Relaxed structures: Al0.125Ga0.875N/In0.375Ga0.625N on In0.125Ga0.875N(0001)

Each layer is strained to the substrate's lattice, and an alloy is one quasirandom cell.

A superlattice of the two layers (Al4Ga36In8N48), relaxed in r2SCAN:
96
Lattice="6.454 0 0 -3.227 5.5893 0 0 0 31.795" pbc="T T T"
N 1.565 0.936 0.635
N 4.859 0.935 0.63
N 3.211 3.729 0.575
N -0.016 3.681 0.798
Ga 3.213 1.86 1.229
Al -0.015 1.84 1.276
Ga -1.645 4.656 1.291
Ga 1.614 4.656 1.289
N -0.012 1.88 3.178
N 3.216 1.858 3.188
N -1.602 4.631 3.24
N 1.578 4.631 3.239
Ga 1.599 0.926 3.826
Ga 4.833 0.927 3.827
Al -0.011 3.707 3.802
Ga 3.215 3.714 3.844
N -0.006 3.714 5.709
N 1.608 0.926 5.777
N 4.833 0.926 5.778
N 3.22 3.714 5.793
Ga -0.006 1.864 6.391
Ga 3.221 1.851 6.415
Ga -1.609 4.646 6.391
Ga 1.597 4.646 6.392
N -0.001 1.861 8.344
N 3.226 1.853 8.369
N -1.608 4.653 8.351
N 1.606 4.654 8.352
Ga 1.606 0.927 8.99
Ga 4.848 0.927 8.99
Ga 0 3.717 8.99
Ga 3.227 3.725 8.971
N 0.005 3.681 10.947
N 3.232 3.73 10.92
N 1.577 0.95 10.954
N 4.888 0.95 10.953
Ga 3.233 1.866 11.539
Al 0.005 1.867 11.572
Ga -1.608 4.652 11.556
Ga 1.619 4.653 11.556
N 0.01 1.911 13.487
N 3.238 1.875 13.48
N -1.573 4.634 13.511
N 1.595 4.635 13.511
Ga 1.639 0.929 14.098
Ga 4.837 0.93 14.103
Al 0.012 3.743 14.114
Ga 3.238 3.725 14.138
N 1.73 0.889 16.032
N 4.757 0.889 16.043
N 0.018 3.84 16.009
N 3.242 3.721 16.106
In 0.02 1.862 16.748
Ga -1.595 4.677 16.71
Ga 1.631 4.675 16.721
Ga 3.24 1.853 16.755
N -1.685 4.73 18.666
N 1.724 4.724 18.691
N 3.239 1.859 18.752
N 0.027 1.763 18.855
Ga 4.857 0.937 19.431
Ga 3.259 3.741 19.368
Ga 1.632 0.918 19.454
In 0.009 3.761 19.451
N 3.338 3.69 21.341
N 4.858 1.023 21.393
N 1.622 0.92 21.456
N -0.07 3.686 21.552
Ga 3.249 1.878 22.04
Ga 0 1.868 22.125
Ga -1.61 4.645 22.134
In 1.66 4.658 22.193
N 3.228 1.893 23.968
N -0.007 1.971 24.11
N -1.548 4.603 24.096
N 1.538 4.605 24.301
In 1.634 0.94 24.901
Ga -0.028 3.736 24.883
In 4.812 0.973 24.963
In 3.255 3.698 25.02
N -0.034 3.84 26.921
N 1.707 0.892 27.058
N 4.715 0.902 27.098
N 3.213 3.712 27.176
In -0.008 1.887 27.747
Ga -1.62 4.674 27.722
Ga 1.576 4.669 27.703
Ga 3.205 1.851 27.815
N -1.715 4.718 29.686
N 1.676 4.713 29.676
N 3.205 1.856 29.795
N -0.017 1.761 29.859
Ga 4.822 0.913 30.443
Ga 3.207 3.744 30.38
Ga 1.593 0.916 30.453
In -0.018 3.756 30.479

A superlattice of the two layers (Al3Ga37In8N48), relaxed in r2SCAN:
96
Lattice="6.454 0 0 -3.227 5.5893 0 0 0 31.795" pbc="T T T"
N 3.221 1.862 0.537
N -0.012 1.885 0.586
N -1.6 4.63 0.597
N 1.574 4.63 0.758
Ga 1.606 0.926 1.2
Ga 4.828 0.942 1.24
Al -0.023 3.709 1.223
Ga 3.231 3.706 1.253
N -0.022 3.712 3.123
N 1.609 0.926 3.162
N 4.827 0.936 3.188
N 3.226 3.71 3.199
Ga -0.006 1.862 3.793
Ga 3.216 1.852 3.82
Ga 1.594 4.647 3.777
Ga -1.614 4.651 3.799
N -0.003 1.86 5.744
N 1.603 4.653 5.742
N 3.219 1.854 5.771
N -1.614 4.656 5.755
Ga 1.601 0.927 6.39
Ga 4.842 0.925 6.382
Ga -0.003 3.719 6.382
Ga 3.22 3.727 6.373
N 4.88 0.948 8.345
N -0.001 3.682 8.338
N 3.225 3.73 8.325
N 1.572 0.948 8.35
Ga 3.227 1.862 8.937
Al -0.001 1.866 8.955
Ga -1.609 4.653 8.955
Ga 1.608 4.654 8.955
N 0.001 1.91 10.859
N 3.231 1.865 10.881
N -1.573 4.636 10.914
N 1.578 4.638 10.913
Ga 1.615 0.939 11.495
Ga 4.845 0.937 11.501
Al 0.004 3.721 11.516
Ga 3.229 3.724 11.511
N 1.627 0.941 13.441
N 0.01 3.727 13.427
N 4.842 0.939 13.453
N 3.233 3.72 13.459
Ga 0.011 1.852 14.069
Ga 3.231 1.863 14.105
Ga -1.615 4.672 14.062
Ga 1.632 4.669 14.08
N 0.018 1.756 16.007
N -1.693 4.726 16.002
N 1.718 4.718 16.031
N 3.23 1.862 16.08
Ga 1.609 0.927 16.728
Ga 4.866 0.945 16.704
In 0 3.724 16.725
Ga 3.254 3.739 16.695
N 1.611 0.931 18.733
N 4.869 1.038 18.666
N 3.336 3.694 18.651
N -0.072 3.683 18.828
Ga 3.25 1.878 19.319
Ga 0 1.875 19.426
Ga -1.607 4.65 19.413
In 1.65 4.67 19.465
N 3.238 1.884 21.245
N -0.004 1.97 21.402
N -1.537 4.601 21.374
N 1.542 4.603 21.574
In 1.641 0.937 22.175
In 4.816 0.965 22.249
Ga -0.02 3.736 22.168
In 3.26 3.696 22.286
N -0.018 3.837 24.204
N 1.72 0.888 24.326
N 4.73 0.896 24.383
N 3.225 3.71 24.447
In 0.01 1.88 25.024
Ga -1.606 4.673 24.993
Ga 1.592 4.663 24.991
Ga 3.215 1.848 25.082
N -1.699 4.721 26.951
N 1.692 4.707 26.972
N 0.009 1.752 27.134
N 3.213 1.851 27.057
Ga 3.239 3.732 27.648
Ga 1.614 0.909 27.74
Ga 4.834 0.927 27.702
In -0.018 3.744 27.75
N 3.329 3.673 29.624
N 1.614 0.913 29.734
N 4.836 1.025 29.661
N -0.092 3.671 29.85
Ga 3.234 1.866 30.346
Ga -0.012 1.841 30.399
Ga -1.632 4.646 30.418
In 1.65 4.66 30.433
